Relaxed structures: Fm-3m CdF2(111) on R-3m CdCl2(0001)

7 cells of CdF2(111) on 7 of CdCl2(0001), with [3-2-1] along [41-50]; the film is strained by +1.0% and +1.0% in the plane and −1.1% along its normal. The learned potential PET-MAD placed the film on the substrate, for up to three pairs of terminations. DFT then relaxed up to 6 Å on each side of the interface, with the rest of the substrate held and the rest of the film rigid, and the same atoms of each slab alone.

The interface (70 Cd, 56 Cl and 84 F atoms), relaxed in r2SCAN+rVV10:
210
Lattice="-1.9201 9.977 0 -7.6803 -6.6513 0 0 0 53.76" pbc="T T F"
Cl -7.683 -2.219 6.958
Cl -3.843 -2.219 6.958
Cl -5.763 1.107 6.958
Cl -1.923 1.107 6.958
Cl -7.683 4.432 6.958
Cl -3.843 4.432 6.958
Cl -1.923 7.758 6.958
Cd -5.762 -3.326 8.402
Cd -7.682 -0.001 8.402
Cd -3.842 -0.001 8.402
Cd -0.002 -0.001 8.402
Cd -5.762 3.325 8.402
Cd -1.922 3.325 8.402
Cd -3.842 6.65 8.402
Cl -7.683 -4.435 9.837
Cl -5.763 -1.109 9.837
Cl -1.923 -1.109 9.837
Cl -7.683 2.217 9.837
Cl -3.843 2.217 9.837
Cl -5.763 5.542 9.837
Cl -1.923 5.542 9.837
Cl -5.76 -3.326 12.799
Cl -7.68 0 12.799
Cl -3.84 0 12.799
Cl 0 0 12.799
Cl -5.76 3.326 12.799
Cl -1.92 3.326 12.799
Cl -3.84 6.651 12.799
Cd -7.68 -4.434 14.239
Cd -5.76 -1.109 14.239
Cd -1.92 -1.109 14.239
Cd -7.68 2.217 14.239
Cd -3.84 2.217 14.239
Cd -5.76 5.543 14.239
Cd -1.92 5.543 14.239
Cl -7.68 -2.217 15.678
Cl -3.84 -2.217 15.678
Cl -5.76 1.109 15.678
Cl -1.92 1.109 15.678
Cl -7.68 4.434 15.678
Cl -3.84 4.434 15.678
Cl -1.92 7.76 15.678
Cl -7.68 -4.434 18.591
Cl -5.76 -1.109 18.591
Cl -1.92 -1.109 18.591
Cl -7.68 2.217 18.591
Cl -3.84 2.217 18.591
Cl -5.76 5.543 18.591
Cl -1.92 5.543 18.591
Cd -7.68 -2.217 20.031
Cd -3.84 -2.217 20.031
Cd -5.76 1.109 20.031
Cd -1.92 1.109 20.031
Cd -7.68 4.434 20.031
Cd -3.84 4.434 20.031
Cd -1.92 7.76 20.031
Cl -5.76 -3.326 21.47
Cl -7.68 0 21.47
Cl -3.84 0 21.47
Cl 0 0 21.47
Cl -5.76 3.326 21.47
Cl -1.92 3.326 21.47
Cl -3.84 6.651 21.47
Cl -7.699 -2.219 24.403
Cl -3.807 -2.238 24.427
Cl -5.724 1.134 24.434
Cl -1.916 1.104 24.435
Cl -7.674 4.409 24.441
Cl -1.927 7.783 24.429
Cl -3.85 4.44 24.471
Cd -5.766 -3.346 25.808
Cd -7.669 0.016 25.8
Cd -3.81 -0.003 25.856
Cd -9.597 3.32 25.882
Cd -5.743 3.318 25.925
Cd -1.923 3.341 25.869
Cd -3.847 6.66 25.904
Cl -5.748 -1.136 27.21
Cl -7.707 -4.419 27.278
Cl -1.91 -1.115 27.334
Cl -7.649 2.204 27.312
Cl -3.798 2.209 27.341
Cl -5.8 5.527 27.334
Cl -1.899 5.602 27.285
F -5.448 3.017 29.944
F -6.478 -4.595 29.998
F -2.391 0.633 29.953
F -9.021 1.574 29.97
F -1.831 4.372 30
F -4.83 6.848 29.96
F -5.979 -0.773 30.075
Cd -7.33 -2.549 30.739
Cd -3.755 -1.097 30.728
Cd -0.205 0.311 30.727
Cd -6.804 1.28 30.719
Cd -3.225 2.681 30.696
Cd -6.225 5.071 30.69
Cd -2.675 6.489 30.713
F -4.047 4.75 31.445
F -5.113 -2.853 31.47
F -8.188 -0.476 31.475
F -4.579 0.975 31.468
F -1.011 2.345 31.484
F -7.62 3.31 31.474
F -3.497 8.568 31.496
F -7.328 -2.537 33.022
F -3.774 -1.1 33.028
F -0.195 0.311 33.041
F -6.784 1.261 33.019
F -3.217 2.702 33.013
F -6.232 5.059 33.007
F -2.684 6.486 33.023
Cd -5.134 -2.854 33.769
Cd -8.159 -0.478 33.771
Cd -4.591 0.954 33.769
Cd -1.026 2.372 33.774
Cd -7.606 3.325 33.771
Cd -4.043 4.747 33.763
Cd -3.494 8.55 33.779
F -6.505 -4.59 34.53
F -5.964 -0.794 34.531
F -2.4 0.636 34.531
F -8.977 1.575 34.531
F -5.413 3.008 34.529
F -1.846 4.432 34.529
F -4.869 6.806 34.53
F -5.139 -2.853 36.068
F -8.156 -0.477 36.068
F -4.59 0.948 36.068
F -1.024 2.373 36.068
F -7.607 3.324 36.068
F -4.042 4.749 36.068
F -3.493 8.55 36.068
Cd -6.511 -4.594 36.83
Cd -5.962 -0.794 36.83
Cd -2.397 0.632 36.83
Cd -8.98 1.582 36.83
Cd -5.414 3.007 36.83
Cd -1.848 4.432 36.83
Cd -4.865 6.808 36.83
F -7.334 -2.536 37.591
F -3.768 -1.111 37.591
F -0.202 0.314 37.591
F -6.785 1.265 37.591
F -3.219 2.69 37.591
F -6.236 5.065 37.591
F -2.671 6.491 37.591
F -6.51 -4.595 39.14
F -5.962 -0.794 39.14
F -2.396 0.631 39.14
F -8.979 1.582 39.14
F -5.413 3.007 39.14
F -1.847 4.432 39.14
F -4.864 6.808 39.14
Cd -7.334 -2.536 39.902
Cd -3.768 -1.11 39.902
Cd -0.202 0.315 39.902
Cd -6.785 1.265 39.902
Cd -3.219 2.69 39.902
Cd -6.237 5.066 39.902
Cd -2.671 6.491 39.902
F -5.139 -2.853 40.663
F -8.156 -0.477 40.663
F -4.591 0.948 40.663
F -1.025 2.373 40.663
F -7.608 3.323 40.663
F -4.042 4.749 40.663
F -3.493 8.549 40.663
F -7.334 -2.535 42.198
F -3.768 -1.11 42.198
F -0.202 0.315 42.198
F -6.785 1.265 42.198
F -3.22 2.691 42.198
F -6.237 5.066 42.198
F -2.671 6.492 42.198
Cd -5.139 -2.852 42.965
Cd -8.156 -0.476 42.965
Cd -4.59 0.949 42.965
Cd -1.025 2.374 42.965
Cd -7.608 3.325 42.965
Cd -4.042 4.75 42.965
Cd -3.493 8.551 42.965
F -6.51 -4.593 43.71
F -5.961 -0.792 43.71
F -2.396 0.633 43.71
F -8.979 1.583 43.71
F -5.413 3.009 43.71
F -1.847 4.434 43.71
F -4.864 6.809 43.71
F -5.137 -2.852 45.254
F -8.154 -0.477 45.254
F -4.588 0.948 45.254
F -1.023 2.374 45.254
F -7.606 3.324 45.254
F -4.04 4.749 45.254
F -3.491 8.55 45.254
Cd -6.508 -4.594 46.03
Cd -5.96 -0.793 46.03
Cd -2.394 0.632 46.03
Cd -8.977 1.582 46.03
Cd -5.411 3.008 46.03
Cd -1.845 4.433 46.03
Cd -4.862 6.808 46.03
F -7.333 -2.535 46.787
F -3.767 -1.11 46.787
F -0.201 0.316 46.787
F -6.784 1.266 46.787
F -3.218 2.691 46.787
F -6.236 5.067 46.787
F -2.67 6.492 46.787

The strained slab of Fm-3m CdF2(111) alone (42 Cd and 84 F atoms), relaxed in r2SCAN+rVV10:
126
Lattice="-1.9201 9.977 0 -7.6803 -6.6513 0 0 0 30.24" pbc="T T F"
F -6.51 -4.596 6.713
F -5.961 -0.795 6.712
F -2.396 0.63 6.712
F -8.979 1.58 6.712
F -5.412 3.005 6.711
F -1.847 4.431 6.713
F -4.865 6.805 6.711
Cd -7.333 -2.537 7.469
Cd -3.767 -1.113 7.469
Cd -0.201 0.313 7.469
Cd -6.784 1.263 7.469
Cd -3.218 2.689 7.469
Cd -6.236 5.064 7.469
Cd -2.67 6.489 7.468
F -5.138 -2.854 8.222
F -8.156 -0.478 8.222
F -4.589 0.946 8.222
F -1.023 2.372 8.222
F -7.607 3.322 8.222
F -4.042 4.748 8.222
F -3.493 8.548 8.222
F -7.333 -2.537 9.772
F -3.767 -1.112 9.771
F -0.201 0.313 9.772
F -6.784 1.264 9.771
F -3.218 2.689 9.772
F -6.235 5.064 9.771
F -2.669 6.489 9.771
Cd -5.139 -2.854 10.526
Cd -8.155 -0.479 10.526
Cd -4.589 0.947 10.525
Cd -1.024 2.372 10.526
Cd -7.607 3.322 10.526
Cd -4.041 4.747 10.526
Cd -3.493 8.547 10.526
F -6.51 -4.596 11.28
F -5.961 -0.795 11.28
F -2.395 0.63 11.28
F -8.978 1.58 11.28
F -5.413 3.005 11.28
F -1.847 4.431 11.28
F -4.865 6.806 11.28
F -5.138 -2.854 12.821
F -8.155 -0.478 12.821
F -4.589 0.947 12.821
F -1.024 2.372 12.821
F -7.607 3.322 12.821
F -4.041 4.748 12.821
F -3.492 8.548 12.821
Cd -6.51 -4.596 13.583
Cd -5.961 -0.795 13.583
Cd -2.396 0.63 13.583
Cd -8.979 1.58 13.583
Cd -5.413 3.006 13.583
Cd -1.847 4.431 13.583
Cd -4.864 6.806 13.583
F -7.333 -2.538 14.344
F -3.767 -1.112 14.344
F -0.201 0.313 14.344
F -6.784 1.263 14.344
F -3.218 2.689 14.344
F -6.236 5.064 14.344
F -2.67 6.489 14.344
F -6.509 -4.596 15.894
F -5.961 -0.795 15.894
F -2.395 0.63 15.894
F -8.978 1.58 15.894
F -5.412 3.006 15.894
F -1.846 4.431 15.894
F -4.864 6.806 15.894
Cd -7.333 -2.537 16.655
Cd -3.767 -1.112 16.655
Cd -0.201 0.314 16.655
Cd -6.784 1.264 16.655
Cd -3.219 2.689 16.655
Cd -6.236 5.064 16.655
Cd -2.67 6.49 16.655
F -5.138 -2.854 17.417
F -8.156 -0.479 17.417
F -4.59 0.947 17.417
F -1.024 2.372 17.417
F -7.607 3.322 17.417
F -4.041 4.747 17.417
F -3.493 8.548 17.417
F -7.333 -2.537 18.951
F -3.767 -1.111 18.951
F -0.202 0.314 18.951
F -6.785 1.264 18.951
F -3.219 2.689 18.951
F -6.236 5.065 18.951
F -2.67 6.49 18.951
Cd -5.138 -2.853 19.719
Cd -8.155 -0.478 19.719
Cd -4.59 0.948 19.719
Cd -1.024 2.373 19.719
Cd -7.607 3.323 19.719
Cd -4.041 4.749 19.719
Cd -3.492 8.549 19.719
F -6.509 -4.594 20.463
F -5.96 -0.794 20.463
F -2.395 0.632 20.463
F -8.978 1.582 20.463
F -5.412 3.007 20.463
F -1.846 4.433 20.463
F -4.863 6.808 20.463
F -5.136 -2.854 22.007
F -8.153 -0.478 22.007
F -4.588 0.947 22.007
F -1.022 2.373 22.007
F -7.605 3.323 22.007
F -4.039 4.748 22.007
F -3.49 8.549 22.007
Cd -6.507 -4.595 22.784
Cd -5.959 -0.795 22.784
Cd -2.393 0.631 22.784
Cd -8.976 1.581 22.784
Cd -5.41 3.006 22.784
Cd -1.844 4.431 22.784
Cd -4.862 6.807 22.784
F -7.332 -2.536 23.541
F -3.766 -1.111 23.541
F -0.2 0.314 23.541
F -6.783 1.265 23.541
F -3.217 2.69 23.541
F -6.235 5.065 23.541
F -2.669 6.491 23.541
